Relaxed structures from a DFT study of interstitial Cu at the 30° Shockley partial in Ge (Fd-3m)

They can include metastable forms and reference structures, such as a clean host or a free molecule. Learned potentials proposed many of the starting structures, and made any amorphous part.

The defect in the perfect supercell (CuGe576, charge +3), relaxed in r2SCAN:
577
Lattice="20.8635 -19.6703 0 20.8635 19.6703 0 0 0 16.0607" pbc="T T T"
Ge 20.861 -17.208 0
Ge 23.179 -16.394 0.001
Ge 16.223 -13.929 -0.001
Ge 23.177 -13.933 -0.001
Ge 18.541 -13.114 0.001
Ge 25.495 -13.118 0
Ge 11.587 -10.654 -0.001
Ge 18.541 -10.653 -0.001
Ge 25.493 -10.657 -0.001
Ge 13.904 -9.837 0
Ge 20.858 -9.837 0
Ge 27.811 -9.841 0.001
Ge 13.906 -7.377 -0.001
Ge 20.858 -7.377 -0.001
Ge 27.804 -7.38 0
Ge 9.27 -6.56 0
Ge 16.222 -6.56 0
Ge 23.175 -6.56 0
Ge 30.119 -6.554 0.015
Ge 9.271 -4.1 -0.001
Ge 16.223 -4.1 -0.002
Ge 23.176 -4.099 -0.002
Ge 30.125 -4.094 -0.001
Ge 37.097 -4.081 0.019
Ge 4.637 -3.281 0
Ge 11.587 -3.283 0
Ge 18.54 -3.283 0
Ge 25.492 -3.281 0
Ge 32.441 -3.274 0.019
Ge 4.635 -0.82 -0.001
Ge 11.588 -0.823 -0.002
Ge 18.542 -0.822 -0.001
Ge 25.494 -0.82 -0.001
Ge 32.443 -0.813 0.001
Ge 39.41 -0.814 0.005
Ge 0.001 0.001 0.002
Ge 6.952 -0.004 0
Ge 13.905 -0.006 0
Ge 20.858 -0.005 0
Ge 27.81 -0.001 0.001
Ge 34.758 0.01 0.016
Ge 6.951 2.457 -0.001
Ge 13.906 2.454 -0.001
Ge 20.861 2.455 -0.002
Ge 27.813 2.46 -0.001
Ge 34.767 2.471 0.001
Ge 9.269 3.272 0
Ge 16.224 3.269 0
Ge 23.177 3.273 0
Ge 30.129 3.278 0.001
Ge 37.086 3.282 0.003
Ge 9.267 5.733 -0.001
Ge 16.226 5.729 0
Ge 23.18 5.734 -0.001
Ge 30.132 5.738 -0.001
Ge 11.585 6.546 0.001
Ge 18.543 6.545 -0.001
Ge 25.496 6.553 0
Ge 32.449 6.556 0
Ge 11.584 9.007 0.004
Ge 18.549 9.006 -0.001
Ge 25.499 9.013 -0.001
Ge 20.864 9.828 -0.001
Ge 27.815 9.832 0
Ge 13.895 12.276 0.02
Ge 20.869 12.288 -0.001
Ge 27.817 12.292 -0.001
Ge 16.25 13.091 0.048
Ge 23.185 13.111 -0.001
Ge 23.184 15.572 0.001
Ge 19.701 -16.392 2.009
Ge 19.7 -13.931 2.007
Ge 26.654 -13.935 2.006
Ge 15.063 -13.113 2.009
Ge 22.018 -13.116 2.008
Ge 15.064 -10.653 2.006
Ge 22.017 -10.655 2.006
Ge 28.971 -10.658 2.007
Ge 17.381 -9.837 2.008
Ge 24.335 -9.839 2.008
Ge 10.429 -7.377 2.006
Ge 17.382 -7.377 2.006
Ge 24.333 -7.378 2.007
Ge 31.287 -7.382 2.012
Ge 12.746 -6.56 2.007
Ge 19.699 -6.56 2.008
Ge 26.649 -6.559 2.01
Ge 33.599 -6.55 2.022
Ge 5.795 -4.099 2.007
Ge 12.747 -4.1 2.006
Ge 19.7 -4.1 2.006
Ge 26.651 -4.098 2.007
Ge 33.603 -4.094 2.019
Ge 8.111 -3.282 2.008
Ge 15.064 -3.283 2.007
Ge 22.016 -3.282 2.007
Ge 28.967 -3.279 2.01
Ge 35.914 -3.273 2.023
Ge 1.159 -0.818 2.008
Ge 8.111 -0.822 2.006
Ge 15.065 -0.823 2.006
Ge 22.018 -0.822 2.006
Ge 28.969 -0.818 2.008
Ge 35.93 -0.813 2.013
Ge 3.477 -0.002 2.008
Ge 10.428 -0.005 2.007
Ge 17.382 -0.006 2.007
Ge 24.334 -0.003 2.008
Ge 31.285 0.002 2.012
Ge 38.247 0.003 2.012
Ge 3.475 2.459 2.007
Ge 10.428 2.455 2.006
Ge 17.384 2.454 2.007
Ge 24.337 2.457 2.006
Ge 31.289 2.463 2.007
Ge 38.247 2.464 2.008
Ge 5.792 3.274 2.008
Ge 12.746 3.27 2.008
Ge 19.701 3.271 2.007
Ge 26.653 3.276 2.008
Ge 33.606 3.282 2.011
Ge 12.746 5.731 2.007
Ge 19.704 5.732 2.007
Ge 26.656 5.736 2.006
Ge 33.609 5.742 2.007
Ge 15.063 6.545 2.008
Ge 8.108 6.551 2.008
Ge 22.02 6.551 2.007
Ge 28.972 6.554 2.007
Ge 15.063 9.006 2.011
Ge 22.023 9.011 2.007
Ge 28.974 9.015 2.006
Ge 10.425 9.828 2.01
Ge 17.384 9.811 2.009
Ge 24.339 9.83 2.007
Ge 31.291 9.833 2.008
Ge 24.341 12.291 2.007
Ge 19.72 13.116 2.009
Ge 26.657 13.11 2.007
Ge 19.706 15.576 2.011
Ge 22.024 16.392 2.009
Ge 17.415 12.27 2.055
Ge 20.861 -17.21 4.015
Ge 23.178 -16.394 4.016
Ge 16.223 -13.93 4.014
Ge 23.177 -13.933 4.014
Ge 18.54 -13.114 4.016
Ge 25.495 -13.117 4.015
Ge 11.587 -10.653 4.014
Ge 18.541 -10.654 4.014
Ge 25.494 -10.656 4.014
Ge 13.904 -9.837 4.015
Ge 20.858 -9.838 4.015
Ge 27.811 -9.84 4.016
Ge 13.905 -7.377 4.014
Ge 20.858 -7.377 4.014
Ge 27.81 -7.379 4.014
Ge 9.27 -6.56 4.015
Ge 16.222 -6.56 4.015
Ge 23.175 -6.56 4.016
Ge 30.126 -6.558 4.018
Ge 9.271 -4.099 4.014
Ge 16.224 -4.1 4.014
Ge 23.176 -4.099 4.014
Ge 30.127 -4.098 4.016
Ge 37.091 -4.094 4.019
Ge 4.635 -3.281 4.015
Ge 11.587 -3.283 4.015
Ge 18.54 -3.283 4.015
Ge 25.492 -3.281 4.015
Ge 32.441 -3.275 4.024
Ge 4.635 -0.82 4.014
Ge 11.588 -0.822 4.014
Ge 18.542 -0.823 4.014
Ge 25.494 -0.82 4.014
Ge 32.448 -0.815 4.017
Ge 39.408 -0.816 4.017
Ge -0.002 0 4.016
Ge 6.952 -0.004 4.015
Ge 13.905 -0.006 4.015
Ge 20.858 -0.005 4.015
Ge 27.81 -0.001 4.016
Ge 34.764 0.003 4.019
Ge 6.952 2.457 4.014
Ge 13.906 2.454 4.014
Ge 20.861 2.455 4.013
Ge 27.813 2.459 4.014
Ge 34.768 2.464 4.015
Ge 9.269 3.273 4.015
Ge 16.223 3.271 4.015
Ge 23.177 3.273 4.015
Ge 30.129 3.278 4.016
Ge 37.085 3.279 4.017
Ge 9.268 5.734 4.014
Ge 16.225 5.731 4.015
Ge 23.18 5.734 4.014
Ge 30.132 5.739 4.014
Ge 11.586 6.549 4.015
Ge 18.543 6.546 4.016
Ge 25.496 6.553 4.015
Ge 32.448 6.557 4.016
Ge 11.585 9.01 4.016
Ge 18.548 9.006 4.018
Ge 25.499 9.013 4.014
Ge 13.902 9.827 4.017
Ge 20.863 9.828 4.016
Ge 27.815 9.832 4.015
Ge 13.903 12.287 4.019
Ge 20.869 12.289 4.019
Ge 27.817 12.292 4.013
Ge 16.216 13.116 4.027
Ge 23.184 13.111 4.016
Ge 23.182 15.572 4.015
Ge 18.544 16.394 4.019
Ge 19.7 -16.392 6.023
Ge 19.7 -13.932 6.022
Ge 26.655 -13.935 6.021
Ge 15.063 -13.114 6.023
Ge 22.018 -13.116 6.023
Ge 15.064 -10.654 6.021
Ge 22.018 -10.655 6.021
Ge 28.971 -10.658 6.021
Ge 17.381 -9.837 6.023
Ge 24.335 -9.839 6.023
Ge 10.429 -7.377 6.021
Ge 17.382 -7.377 6.021
Ge 24.335 -7.378 6.021
Ge 31.288 -7.38 6.022
Ge 12.746 -6.56 6.023
Ge 19.698 -6.56 6.023
Ge 26.651 -6.56 6.023
Ge 33.603 -6.558 6.024
Ge 5.794 -4.099 6.021
Ge 12.747 -4.099 6.021
Ge 19.7 -4.1 6.021
Ge 26.651 -4.099 6.021
Ge 33.609 -4.098 6.023
Ge 8.111 -3.282 6.023
Ge 15.064 -3.283 6.023
Ge 22.016 -3.282 6.022
Ge 28.966 -3.279 6.023
Ge 35.924 -3.275 6.024
Ge 1.158 -0.819 6.022
Ge 8.112 -0.821 6.021
Ge 15.065 -0.823 6.021
Ge 22.018 -0.822 6.021
Ge 28.97 -0.818 6.022
Ge 35.928 -0.815 6.023
Ge 3.475 -0.003 6.023
Ge 10.429 -0.005 6.023
Ge 17.382 -0.006 6.022
Ge 24.334 -0.003 6.022
Ge 31.286 0.002 6.024
Ge 38.245 0.002 6.024
Ge 3.474 2.459 6.021
Ge 10.429 2.456 6.021
Ge 17.384 2.454 6.021
Ge 24.337 2.457 6.021
Ge 31.29 2.462 6.022
Ge 38.246 2.462 6.022
Ge 5.792 3.274 6.023
Ge 12.746 3.272 6.022
Ge 19.701 3.27 6.022
Ge 26.653 3.276 6.023
Ge 33.607 3.279 6.024
Ge 12.746 5.732 6.021
Ge 19.705 5.73 6.021
Ge 26.656 5.737 6.021
Ge 33.609 5.74 6.022
Ge 15.063 6.549 6.023
Ge 22.02 6.55 6.022
Ge 8.108 6.551 6.022
Ge 28.972 6.555 6.023
Ge 15.065 9.009 6.021
Ge 22.023 9.011 6.021
Ge 28.974 9.015 6.021
Ge 10.424 9.83 6.022
Ge 17.382 9.826 6.022
Ge 24.339 9.83 6.022
Ge 31.291 9.833 6.023
Ge 17.39 12.287 6.021
Ge 24.343 12.291 6.021
Ge 19.704 13.112 6.023
Ge 26.659 13.11 6.022
Ge 19.705 15.572 6.022
Ge 22.022 16.39 6.023
Ge 20.861 -17.21 8.029
Ge 23.178 -16.394 8.03
Ge 16.223 -13.931 8.029
Ge 23.178 -13.933 8.029
Ge 18.54 -13.115 8.03
Ge 25.495 -13.117 8.03
Ge 11.587 -10.653 8.029
Ge 18.541 -10.654 8.029
Ge 25.494 -10.656 8.029
Ge 13.904 -9.837 8.03
Ge 20.858 -9.838 8.03
Ge 27.811 -9.839 8.029
Ge 13.905 -7.377 8.029
Ge 20.858 -7.377 8.029
Ge 27.811 -7.378 8.028
Ge 9.27 -6.56 8.03
Ge 16.222 -6.56 8.03
Ge 23.174 -6.56 8.029
Ge 30.127 -6.559 8.028
Ge 9.271 -4.099 8.029
Ge 16.224 -4.1 8.029
Ge 23.176 -4.099 8.029
Ge 30.127 -4.098 8.028
Ge 37.091 -4.094 8.027
Ge 4.635 -3.281 8.03
Ge 11.588 -3.283 8.03
Ge 18.54 -3.283 8.03
Ge 25.492 -3.281 8.03
Ge 32.441 -3.275 8.024
Ge 4.635 -0.82 8.029
Ge 11.588 -0.822 8.029
Ge 18.542 -0.823 8.029
Ge 25.494 -0.82 8.029
Ge 32.448 -0.815 8.029
Ge 39.408 -0.816 8.028
Ge -0.001 0 8.03
Ge 6.952 -0.004 8.03
Ge 13.905 -0.006 8.03
Ge 20.858 -0.006 8.03
Ge 27.809 -0.001 8.03
Ge 34.765 0.002 8.029
Ge 6.952 2.457 8.029
Ge 13.906 2.454 8.028
Ge 20.861 2.455 8.029
Ge 27.813 2.46 8.029
Ge 34.768 2.463 8.029
Ge 9.269 3.273 8.03
Ge 16.223 3.271 8.03
Ge 23.177 3.273 8.03
Ge 30.129 3.278 8.03
Ge 37.085 3.279 8.03
Ge 9.268 5.734 8.028
Ge 16.225 5.731 8.027
Ge 23.18 5.734 8.029
Ge 30.132 5.739 8.029
Ge 11.586 6.549 8.029
Ge 18.543 6.545 8.029
Ge 25.496 6.553 8.03
Ge 32.448 6.557 8.03
Ge 11.585 9.01 8.027
Ge 18.549 9.005 8.023
Ge 25.499 9.013 8.029
Ge 13.902 9.827 8.028
Ge 20.863 9.828 8.03
Ge 27.815 9.832 8.03
Ge 13.902 12.287 8.027
Ge 20.871 12.288 8.023
Ge 27.817 12.292 8.029
Ge 16.215 13.117 8.016
Ge 23.186 13.111 8.029
Ge 23.182 15.571 8.028
Ge 18.544 16.393 8.029
Ge 19.701 -16.392 10.038
Ge 19.7 -13.932 10.037
Ge 26.654 -13.935 10.036
Ge 15.063 -13.113 10.038
Ge 22.018 -13.116 10.038
Ge 15.064 -10.653 10.037
Ge 22.017 -10.655 10.036
Ge 28.971 -10.658 10.035
Ge 17.381 -9.837 10.038
Ge 24.334 -9.839 10.037
Ge 10.429 -7.377 10.037
Ge 17.382 -7.377 10.037
Ge 24.333 -7.378 10.036
Ge 31.289 -7.382 10.032
Ge 12.746 -6.56 10.038
Ge 19.699 -6.56 10.038
Ge 26.649 -6.559 10.035
Ge 33.601 -6.549 10.027
Ge 5.795 -4.099 10.036
Ge 12.747 -4.1 10.036
Ge 19.7 -4.1 10.037
Ge 26.651 -4.098 10.036
Ge 33.602 -4.093 10.028
Ge 8.112 -3.282 10.038
Ge 15.064 -3.283 10.038
Ge 22.016 -3.282 10.038
Ge 28.967 -3.278 10.036
Ge 35.915 -3.276 10.027
Ge 1.16 -0.818 10.035
Ge 8.112 -0.821 10.036
Ge 15.065 -0.823 10.036
Ge 22.018 -0.822 10.037
Ge 28.969 -0.818 10.036
Ge 35.931 -0.814 10.033
Ge 3.477 -0.002 10.037
Ge 10.429 -0.005 10.038
Ge 17.382 -0.006 10.037
Ge 24.334 -0.004 10.037
Ge 31.285 0.002 10.036
Ge 38.247 0.002 10.036
Ge 3.475 2.459 10.036
Ge 10.429 2.455 10.036
Ge 17.384 2.454 10.036
Ge 24.337 2.457 10.037
Ge 31.289 2.463 10.037
Ge 38.246 2.463 10.036
Ge 5.792 3.275 10.038
Ge 12.746 3.271 10.037
Ge 19.701 3.271 10.037
Ge 26.653 3.276 10.038
Ge 33.605 3.282 10.036
Ge 12.746 5.731 10.035
Ge 19.704 5.731 10.036
Ge 26.656 5.736 10.037
Ge 33.609 5.742 10.036
Ge 15.064 6.545 10.037
Ge 8.109 6.551 10.037
Ge 22.02 6.55 10.037
Ge 28.972 6.555 10.038
Ge 15.063 9.007 10.032
Ge 22.023 9.011 10.036
Ge 28.975 9.015 10.037
Ge 10.425 9.828 10.035
Ge 17.384 9.809 10.036
Ge 24.339 9.83 10.037
Ge 31.291 9.833 10.038
Ge 17.42 12.266 9.978
Ge 24.341 12.291 10.036
Ge 19.723 13.116 10.035
Ge 26.657 13.11 10.038
Ge 19.706 15.576 10.033
Ge 22.024 16.391 10.038
Ge 20.861 -17.209 12.044
Ge 23.179 -16.394 12.045
Ge 16.223 -13.929 12.044
Ge 23.177 -13.933 12.044
Ge 18.541 -13.114 12.046
Ge 25.495 -13.118 12.045
Ge 11.587 -10.653 12.044
Ge 18.541 -10.654 12.044
Ge 25.493 -10.656 12.044
Ge 13.904 -9.837 12.046
Ge 20.858 -9.838 12.045
Ge 27.811 -9.841 12.044
Ge 13.906 -7.377 12.044
Ge 20.858 -7.377 12.044
Ge 27.804 -7.38 12.042
Ge 9.27 -6.56 12.045
Ge 16.222 -6.56 12.046
Ge 23.175 -6.56 12.045
Ge 30.119 -6.554 12.03
Ge 9.271 -4.1 12.044
Ge 16.223 -4.1 12.044
Ge 23.176 -4.099 12.044
Ge 30.125 -4.094 12.044
Ge 37.1 -4.084 12.029
Ge 4.637 -3.281 12.045
Ge 11.588 -3.283 12.045
Ge 18.54 -3.283 12.045
Ge 25.492 -3.281 12.045
Ge 32.442 -3.275 12.031
Ge 4.635 -0.82 12.044
Ge 11.588 -0.822 12.044
Ge 18.542 -0.823 12.044
Ge 25.494 -0.82 12.044
Ge 32.443 -0.814 12.045
Ge 39.41 -0.814 12.04
Ge 0.002 0.001 12.045
Ge 6.952 -0.004 12.045
Ge 13.905 -0.006 12.045
Ge 20.858 -0.005 12.045
Ge 27.809 -0.001 12.045
Ge 34.757 0.01 12.031
Ge 6.951 2.457 12.044
Ge 13.906 2.454 12.044
Ge 20.861 2.455 12.044
Ge 27.813 2.46 12.044
Ge 34.767 2.47 12.043
Ge 9.269 3.272 12.045
Ge 16.224 3.269 12.045
Ge 23.177 3.273 12.045
Ge 30.129 3.278 12.046
Ge 37.086 3.281 12.044
Ge 9.268 5.733 12.043
Ge 16.226 5.729 12.042
Ge 23.18 5.734 12.044
Ge 30.132 5.739 12.044
Ge 11.586 6.546 12.044
Ge 18.543 6.546 12.045
Ge 25.496 6.553 12.045
Ge 32.449 6.557 12.045
Ge 11.584 9.008 12.04
Ge 18.549 9.007 12.045
Ge 25.499 9.013 12.044
Ge 13.907 9.811 12.05
Ge 20.865 9.827 12.046
Ge 27.815 9.832 12.045
Ge 13.898 12.275 12.028
Ge 20.868 12.287 12.046
Ge 27.817 12.293 12.044
Ge 16.259 13.085 11.989
Ge 23.184 13.11 12.045
Ge 23.184 15.571 12.043
Ge 18.561 16.395 12.051
Cu 15.071 13.944 14.029
Ge 19.704 -16.389 14.054
Ge 19.701 -13.929 14.052
Ge 26.653 -13.936 14.052
Ge 15.063 -13.113 14.053
Ge 22.019 -13.115 14.053
Ge 15.064 -10.653 14.052
Ge 22.018 -10.654 14.052
Ge 28.966 -10.661 14.051
Ge 17.381 -9.837 14.053
Ge 24.335 -9.838 14.053
Ge 10.429 -7.377 14.052
Ge 17.382 -7.377 14.052
Ge 24.334 -7.377 14.052
Ge 31.229 -7.4 14.051
Ge 12.746 -6.56 14.053
Ge 19.699 -6.56 14.053
Ge 26.65 -6.559 14.053
Ge 33.551 -6.58 14.057
Ge 5.795 -4.099 14.052
Ge 12.747 -4.1 14.052
Ge 19.7 -4.1 14.052
Ge 26.651 -4.098 14.052
Ge 33.588 -4.081 14.055
Ge 8.111 -3.282 14.053
Ge 15.064 -3.283 14.053
Ge 22.016 -3.282 14.053
Ge 28.966 -3.277 14.053
Ge 35.926 -3.209 14.057
Ge 1.16 -0.816 14.052
Ge 8.111 -0.822 14.052
Ge 15.065 -0.823 14.052
Ge 22.018 -0.822 14.052
Ge 28.969 -0.817 14.052
Ge 35.929 -0.746 14.052
Ge 3.477 -0.001 14.053
Ge 10.428 -0.006 14.053
Ge 17.382 -0.006 14.053
Ge 24.334 -0.003 14.053
Ge 31.285 0.002 14.054
Ge 38.265 0.011 14.054
Ge 3.474 2.459 14.052
Ge 10.428 2.455 14.052
Ge 17.384 2.454 14.051
Ge 24.337 2.457 14.052
Ge 31.289 2.463 14.052
Ge 38.248 2.471 14.052
Ge 5.792 3.274 14.053
Ge 12.745 3.269 14.053
Ge 19.701 3.271 14.053
Ge 26.653 3.276 14.053
Ge 33.606 3.281 14.053
Ge 12.745 5.729 14.052
Ge 19.704 5.731 14.051
Ge 26.656 5.736 14.052
Ge 33.609 5.741 14.052
Ge 8.107 6.548 14.053
Ge 15.064 6.538 14.053
Ge 22.02 6.55 14.053
Ge 28.972 6.555 14.053
Ge 15.065 8.998 14.054
Ge 22.024 9.01 14.052
Ge 28.974 9.015 14.052
Ge 10.425 9.812 14.053
Ge 17.379 9.811 14.054
Ge 24.34 9.83 14.053
Ge 31.291 9.833 14.053
Ge 17.406 12.275 14.051
Ge 24.342 12.291 14.051
Ge 19.718 13.12 14.054
Ge 26.658 13.11 14.053
Ge 19.717 15.576 14.054
Ge 22.033 16.394 14.053
Ge 13.906 9.812 16.058
Ge 18.559 16.395 16.058
